Relaxed structures from a DFT study of these cases:
- F in place of one Si atom in the top plane of the Si-terminated C54-TiSi2(111) surface; axes a < b < c
- F in place of one Si atom 0.6 Å below the Si-terminated C54-TiSi2(111) surface; axes a < b < c
- F in place of one Si atom 3.1 Å below the Si-terminated C54-TiSi2(111) surface; axes a < b < c
- F in place of one Si atom 4.4 Å below the Si-terminated C54-TiSi2(111) surface; axes a < b < c

They can include metastable forms, forms that only their symmetry keeps from distorting, and reference structures, such as a clean host or a free molecule. Many lattices were held, and may come from another functional. Learned potentials proposed many of the starting structures, and made any amorphous part.

A slab (1 F, 35 Si and 18 Ti atoms), relaxed in rev-vdW-DF2 with the first 15 atoms held:
54
Lattice="7.6399 0 0 -3.5942 8.9087 0 0 0 24.4" pbc="T T F"
Si 1.923 2.756 5.5
Si -1.822 5.725 5.5
Si 2.073 8.695 5.5
Si 4.988 2.775 6.434
Si 1.243 5.744 6.434
Si -2.502 8.714 6.434
Ti 3.425 0.784 6.756
Ti -0.319 3.754 6.756
Ti 3.576 6.724 6.756
Ti 6.49 0.804 7.689
Ti 2.746 3.773 7.689
Ti -0.999 6.743 7.689
Si 1.183 1.783 8.011
Si 5.079 4.752 8.011
Si 1.334 7.722 8.011
Si 4.257 1.819 8.929
Si 0.511 4.802 8.927
Si 4.411 7.766 8.93
Si -1.11 2.861 9.206
Si 2.79 5.829 9.213
Si -0.954 8.793 9.228
Si 1.949 2.845 10.14
Si -1.815 5.852 10.149
Si 2.102 8.794 10.14
Ti 0.39 0.866 10.501
Ti 4.277 3.826 10.495
Ti 0.535 6.808 10.506
Ti 3.438 0.887 11.443
Ti -0.311 3.884 11.402
Ti 3.59 6.859 11.423
Si 5.784 1.84 11.709
Si 2.042 4.807 11.701
Si -1.705 7.814 11.798
Si 1.238 1.901 12.7
Si 5.124 4.87 12.674
Si 1.389 7.867 12.703
Si 3.515 2.945 12.947
Si -0.258 5.896 12.989
Si 3.676 8.884 13.002
Si -1.032 2.967 13.708
Si 2.8 5.93 13.708
Si -0.887 8.855 14.017
Ti 5.071 1.005 14.317
Ti 1.28 3.946 14.334
Ti -2.52 6.86 14.303
Ti 4.36 3.967 15.101
Ti 0.648 6.945 15.101
Ti 0.489 1.038 15.191
Si 2.835 2.002 15.408
Si -0.987 5.121 15.507
Si 2.943 8.057 15.498
Si 2.767 5.7 16.05
Si 6.493 2.761 16.057
F 1.956 1.221 16.761

A slab (1 F, 35 Si and 18 Ti atoms), relaxed in rev-vdW-DF2 with the first 15 atoms held:
54
Lattice="7.6399 0 0 -3.5942 8.9087 0 0 0 24.4" pbc="T T F"
Si 1.923 2.756 5.5
Si -1.822 5.725 5.5
Si 2.073 8.695 5.5
Si 4.988 2.775 6.434
Si 1.243 5.744 6.434
Si -2.502 8.714 6.434
Ti 3.425 0.784 6.756
Ti -0.319 3.754 6.756
Ti 3.576 6.724 6.756
Ti 6.49 0.804 7.689
Ti 2.746 3.773 7.689
Ti -0.999 6.743 7.689
Si 1.183 1.783 8.011
Si 5.079 4.752 8.011
Si 1.334 7.722 8.011
Si 4.258 1.819 8.924
Si 0.508 4.801 8.931
Si 4.413 7.768 8.928
Si -1.107 2.861 9.207
Si 2.787 5.838 9.206
Si -0.948 8.793 9.225
Si 1.949 2.843 10.137
Si 2.097 8.794 10.145
Si -1.815 5.858 10.151
Ti 0.391 0.868 10.498
Ti 4.277 3.831 10.483
Ti 0.535 6.808 10.513
Ti 3.435 0.896 11.439
Ti -0.312 3.884 11.41
Ti 3.584 6.845 11.427
Si 5.779 1.847 11.699
Si 2.032 4.806 11.684
Si -1.704 7.803 11.796
Si 1.242 1.903 12.699
Si 5.132 4.861 12.675
Si 1.377 7.883 12.693
Si 3.497 2.94 12.963
Si -0.228 5.928 12.998
Si 3.661 8.883 12.972
Si -1.036 2.964 13.726
Si 2.819 5.898 13.7
Si -0.912 8.853 14.027
Ti 5.058 1 14.28
Ti -2.53 6.869 14.266
Ti 1.269 3.952 14.354
Ti 0.465 1.036 15.123
Ti 4.367 3.945 15.121
Si 2.811 2.021 15.355
Si -0.982 5.026 15.386
Ti 0.534 7.05 15.382
Si 2.982 8.017 15.452
Si 2.765 5.704 16.04
Si 6.468 2.688 16.089
F 0.032 7.673 17.005

A slab (1 F, 35 Si and 18 Ti atoms), relaxed in rev-vdW-DF2 with the first 15 atoms held:
54
Lattice="7.6399 0 0 -3.5942 8.9087 0 0 0 24.4" pbc="T T F"
Si 1.923 2.756 5.5
Si -1.822 5.725 5.5
Si 2.073 8.695 5.5
Si 4.988 2.775 6.434
Si 1.243 5.744 6.434
Si -2.502 8.714 6.434
Ti 3.425 0.784 6.756
Ti -0.319 3.754 6.756
Ti 3.576 6.724 6.756
Ti 6.49 0.804 7.689
Ti 2.746 3.773 7.689
Ti -0.999 6.743 7.689
Si 1.183 1.783 8.011
Si 5.079 4.752 8.011
Si 1.334 7.722 8.011
Si 4.262 1.828 8.926
Si 0.512 4.8 8.931
Si 4.411 7.767 8.928
Si -1.098 2.858 9.214
Si 2.789 5.83 9.212
Si -0.952 8.797 9.215
Si 1.94 2.852 10.142
Si -1.794 5.834 10.146
Si 2.097 8.796 10.131
Ti 0.384 0.854 10.521
Ti 4.278 3.836 10.501
Ti 0.542 6.806 10.515
Ti 3.436 0.91 11.416
Ti -0.312 3.889 11.428
Ti 3.596 6.84 11.414
Si 5.776 1.847 11.688
Si 2.036 4.819 11.739
Si -1.7 7.785 11.745
Si 1.214 1.914 12.7
Si 5.129 4.888 12.695
Si 1.395 7.876 12.687
Si 3.483 2.953 12.975
Si 3.678 8.838 13.017
Si -0.21 5.919 13.053
Si -1.073 2.93 13.721
Si 2.718 0.001 13.785
Si 2.817 5.951 13.75
Ti 5.023 0.993 14.31
Ti -2.472 6.896 14.304
Ti 1.271 3.912 14.356
Ti 0.425 1.005 15.142
Ti 4.405 3.974 15.127
Ti 0.813 7.144 15.203
Si 2.767 2.037 15.474
Si -0.886 5.237 15.507
F 2.077 8.752 15.81
Si 2.822 5.711 16.036
Si -0.945 2.95 16.095
Si -1.208 8.55 16.124

A slab (1 F, 35 Si and 18 Ti atoms), relaxed in rev-vdW-DF2 with the first 15 atoms held:
54
Lattice="7.6399 0 0 -3.5942 8.9087 0 0 0 24.4" pbc="T T F"
Si 1.923 2.756 5.5
Si -1.822 5.725 5.5
Si 2.073 8.695 5.5
Si 4.988 2.775 6.434
Si 1.243 5.744 6.434
Si -2.502 8.714 6.434
Ti 3.425 0.784 6.756
Ti -0.319 3.754 6.756
Ti 3.576 6.724 6.756
Ti 6.49 0.804 7.689
Ti 2.746 3.773 7.689
Ti -0.999 6.743 7.689
Si 1.183 1.783 8.011
Si 5.079 4.752 8.011
Si 1.334 7.722 8.011
Si 4.26 1.824 8.933
Si 0.517 4.801 8.926
Si 4.407 7.77 8.928
Si -1.102 2.857 9.206
Si 2.789 5.832 9.213
Si -0.954 8.798 9.22
Si 1.946 2.852 10.142
Si -1.794 5.832 10.136
Si 2.095 8.799 10.137
Ti 0.388 0.851 10.525
Ti 4.282 3.844 10.495
Ti 0.542 6.806 10.515
Ti 3.443 0.894 11.437
Ti -0.306 3.889 11.398
Ti 3.585 6.852 11.422
Si 5.792 1.837 11.711
Si 2.041 4.817 11.736
Si -1.706 7.776 11.721
Si 1.238 1.898 12.698
Si 5.116 4.926 12.687
Si 1.395 7.852 12.74
Si 3.5 2.953 12.964
Si -0.227 5.893 13.002
Si 3.63 8.892 13.025
Si -1.079 3.019 13.681
Si 2.815 5.956 13.767
Si -0.918 8.889 13.775
Ti 5.007 1.057 14.261
Ti 1.263 3.902 14.295
Ti -2.473 6.925 14.448
Ti 4.397 4.018 15.088
Ti 0.694 6.887 15.139
Ti 0.545 0.897 15.183
Si 2.768 2.174 15.503
Si -0.928 5.053 15.511
Si 6.514 2.662 16.002
F -3.232 8.053 16.027
Si 3.242 0.013 16.131
Si 2.707 5.635 16.063

A slab (1 F, 35 Si and 18 Ti atoms), relaxed in rev-vdW-DF2 with the first 15 atoms held:
54
Lattice="7.6399 0 0 -3.5942 8.9087 0 0 0 24.4" pbc="T T F"
Si 1.923 2.756 5.5
Si -1.822 5.725 5.5
Si 2.073 8.695 5.5
Si 4.988 2.775 6.434
Si 1.243 5.744 6.434
Si -2.502 8.714 6.434
Ti 3.425 0.784 6.756
Ti -0.319 3.754 6.756
Ti 3.576 6.724 6.756
Ti 6.49 0.804 7.689
Ti 2.746 3.773 7.689
Ti -0.999 6.743 7.689
Si 1.183 1.783 8.011
Si 5.079 4.752 8.011
Si 1.334 7.722 8.011
Si 4.262 1.846 8.923
Si 0.527 4.799 8.928
Si 4.421 7.77 8.944
Si -1.087 2.863 9.211
Si 2.806 5.834 9.208
Si -0.942 8.801 9.223
Si -1.768 5.805 10.114
Si 2.029 8.848 10.074
Si 1.947 2.836 10.153
Ti 4.281 3.859 10.514
Ti 0.573 6.797 10.514
Ti 0.38 0.82 10.575
Ti -0.295 3.855 11.441
Ti 3.592 6.915 11.41
Ti 3.448 0.902 11.456
Si 5.718 1.908 11.703
Si 2.039 4.835 11.687
Si -1.565 7.659 11.72
F 3.721 8.773 12.286
Si 5.165 4.881 12.703
Si 1.316 2.02 12.766
Si 1.218 7.836 12.786
Si 3.529 2.973 13.014
Si -0.217 5.852 13.058
Si 2.464 0.035 13.713
Si -0.979 2.794 13.746
Si 2.908 5.879 13.722
Ti 4.867 1.01 14.389
Ti 1.291 4 14.412
Ti -2.426 6.822 14.454
Si 2.926 8.025 14.969
Ti 0.48 1.05 15.146
Ti 4.38 4.033 15.155
Ti 0.602 6.918 15.199
Si 2.756 2.17 15.544
Si -0.939 5.039 15.577
Si 6.459 2.713 16.109
Si 2.78 5.812 16.106
Si -0.945 8.735 16.069

A slab (1 F, 35 Si and 18 Ti atoms), relaxed in rev-vdW-DF2 with the first 15 atoms held:
54
Lattice="7.6399 0 0 -3.5942 8.9087 0 0 0 24.4" pbc="T T F"
Si 1.923 2.756 5.5
Si -1.822 5.725 5.5
Si 2.073 8.695 5.5
Si 4.988 2.775 6.434
Si 1.243 5.744 6.434
Si -2.502 8.714 6.434
Ti 3.425 0.784 6.756
Ti -0.319 3.754 6.756
Ti 3.576 6.724 6.756
Ti 6.49 0.804 7.689
Ti 2.746 3.773 7.689
Ti -0.999 6.743 7.689
Si 1.183 1.783 8.011
Si 5.079 4.752 8.011
Si 1.334 7.722 8.011
Si 4.264 1.834 8.914
Si 0.518 4.797 8.918
Si 4.408 7.776 8.92
Si -1.105 2.849 9.21
Si 2.807 5.852 9.228
Si -0.938 8.801 9.2
Si 1.952 2.864 10.128
Si -1.797 5.799 10.131
Si 2.119 8.783 10.187
Ti 0.412 0.868 10.485
Ti 4.289 3.826 10.516
Ti 0.529 6.791 10.492
Ti 3.44 0.919 11.401
Ti -0.345 3.871 11.416
Ti 3.575 6.92 11.522
Si -1.649 7.765 11.634
Si 5.799 1.782 11.728
Si 2.013 4.823 11.683
Si 1.286 2.015 12.66
Si 5.091 4.888 12.713
Si 1.249 7.802 12.74
Si 3.517 2.929 12.986
Si -0.274 5.868 13.008
F 3.91 8.433 13.223
Si -1.086 2.874 13.703
Si -0.936 8.876 13.715
Si 2.752 5.85 13.776
Ti -2.57 6.91 14.273
Ti 4.899 0.966 14.416
Ti 1.199 3.934 14.386
Ti 0.371 0.904 14.859
Ti 4.315 3.915 15.168
Ti 0.511 6.941 15.169
Si 2.656 2.027 15.413
Si -1.048 5.041 15.502
Si 2.782 8.007 15.622
Si 6.54 2.673 16.042
Si 2.691 5.667 16.13
Si -1.206 8.597 16.063

A slab (1 F, 35 Si and 18 Ti atoms), relaxed in rev-vdW-DF2 with the first 15 atoms held:
54
Lattice="7.6399 0 0 -3.5942 8.9087 0 0 0 24.4" pbc="T T F"
Si 1.923 2.756 5.5
Si -1.822 5.725 5.5
Si 2.073 8.695 5.5
Si 4.988 2.775 6.434
Si 1.243 5.744 6.434
Si -2.502 8.714 6.434
Ti 3.425 0.784 6.756
Ti -0.319 3.754 6.756
Ti 3.576 6.724 6.756
Ti 6.49 0.804 7.689
Ti 2.746 3.773 7.689
Ti -0.999 6.743 7.689
Si 1.183 1.783 8.011
Si 5.079 4.752 8.011
Si 1.334 7.722 8.011
Si 4.276 1.829 8.926
Si 0.517 4.803 8.874
Si 4.429 7.801 8.908
Si 2.838 5.873 9.126
Si -1.085 2.871 9.231
Si -0.928 8.799 9.226
Si 1.961 2.794 10.087
Si -1.766 5.831 10.162
Si 2.085 8.778 10.168
Ti 0.373 0.858 10.531
Ti 4.309 3.841 10.476
Ti 0.57 6.756 10.56
Ti 3.421 0.94 11.441
Ti -0.218 3.971 11.434
F 1.705 5.208 11.453
Ti 3.496 6.787 11.457
Si 5.789 1.879 11.739
Si -1.747 7.794 11.734
Si 1.22 1.985 12.718
Si 5.032 4.92 12.704
Si 1.362 7.869 12.79
Si 3.429 3.036 12.99
Si 3.649 8.899 12.984
Si -0.328 5.928 13.12
Si -1.069 3.001 13.75
Si 2.655 0.027 13.773
Si 2.813 5.877 13.823
Ti 4.998 1.024 14.355
Ti -2.487 6.926 14.398
Ti 1.221 3.921 14.542
Ti 0.464 1.055 15.161
Ti 4.344 4.007 15.18
Ti 0.6 6.988 15.216
Si 2.785 2.098 15.529
Si 2.926 8.037 15.456
Si -1.004 5.115 15.599
Si 6.48 2.755 16.105
Si -1.027 8.678 16.138
Si 2.773 5.75 16.195

A slab (1 F, 35 Si and 18 Ti atoms), relaxed in rev-vdW-DF2 with the first 15 atoms held:
54
Lattice="7.6399 0 0 -3.5942 8.9087 0 0 0 24.4" pbc="T T F"
Si 1.923 2.756 5.5
Si -1.822 5.725 5.5
Si 2.073 8.695 5.5
Si 4.988 2.775 6.434
Si 1.243 5.744 6.434
Si -2.502 8.714 6.434
Ti 3.425 0.784 6.756
Ti -0.319 3.754 6.756
Ti 3.576 6.724 6.756
Ti 6.49 0.804 7.689
Ti 2.746 3.773 7.689
Ti -0.999 6.743 7.689
Si 1.183 1.783 8.011
Si 5.079 4.752 8.011
Si 1.334 7.722 8.011
Si 4.271 1.846 8.932
Si 4.439 7.779 8.914
Si 0.539 4.757 8.984
Si 2.772 5.925 9.079
Si -1.094 2.837 9.215
Si -0.932 8.803 9.214
Si 1.908 2.79 10.077
Si -1.8 5.82 10.151
Si 2.093 8.786 10.162
Ti 0.383 0.825 10.526
Ti 4.238 3.871 10.547
Ti 0.535 6.801 10.498
Ti 3.432 0.924 11.424
Ti -0.296 3.857 11.409
F 2.659 4.918 11.49
Ti 3.595 6.78 11.451
Si 5.791 1.838 11.727
Si -1.694 7.768 11.742
Si 1.255 1.98 12.696
Si 1.424 7.812 12.723
Si 5.27 4.876 12.762
Si -0.044 5.829 12.991
Si 3.692 8.887 12.994
Si 3.524 2.886 13.067
Si -1.043 2.942 13.761
Si -0.883 8.906 13.757
Si 2.826 5.938 13.896
Ti 5.043 0.951 14.378
Ti -2.425 6.919 14.37
Ti 1.28 3.879 14.521
Ti 4.347 4.017 15.142
Ti 0.497 1.031 15.16
Ti 0.636 6.964 15.189
Si -0.948 5.063 15.506
Si 2.974 7.984 15.479
Si 2.831 2.072 15.555
Si 6.502 2.738 16.118
Si -0.972 8.665 16.122
Si 2.773 5.702 16.264
